Relaxed crystal structures

SnS2 (P-3m1), relaxed in HSE06:
{"group": "P-3m1", "cell": {"a": 3.665, "c": 6.857}, "sites": [["Sn", "1a", 0, 0, 0], ["S", "2d", "1/3", "2/3", 0.2111]]}

GeO2 (I-42d), relaxed in r2SCAN:
{"group": "I-42d", "cell": {"a": 5.052, "c": 7.521}, "sites": [["Ge", "4a", 0, 0, 0], ["O", "8d", 0.1487, 0.25, 0.125]]}

SiO2 (P3221), relaxed in HSE06:
{"group": "P3_221", "cell": {"a": 4.978, "c": 5.464}, "sites": [["Si", "3a", 0.4762, 0, "2/3"], ["O", "6c", 0.4159, 0.2564, 0.7948]]}

GeO2 (I-43m), relaxed in HSE06:
{"group": "I-43m", "cell": {"a": 9.049}, "sites": [["Ge", "12d", 0.25, 0.5, 0], ["O", "24g", 0.1422, 0.1422, 0.4287]]}

SiO2 (P41212), relaxed in HSE06:
{"group": "P4_12_12", "cell": {"a": 5.064, "c": 7.074}, "sites": [["Si", "4a", 0.2915, 0.2915, 0], ["O", "8b", 0.2423, 0.0875, 0.1708]]}
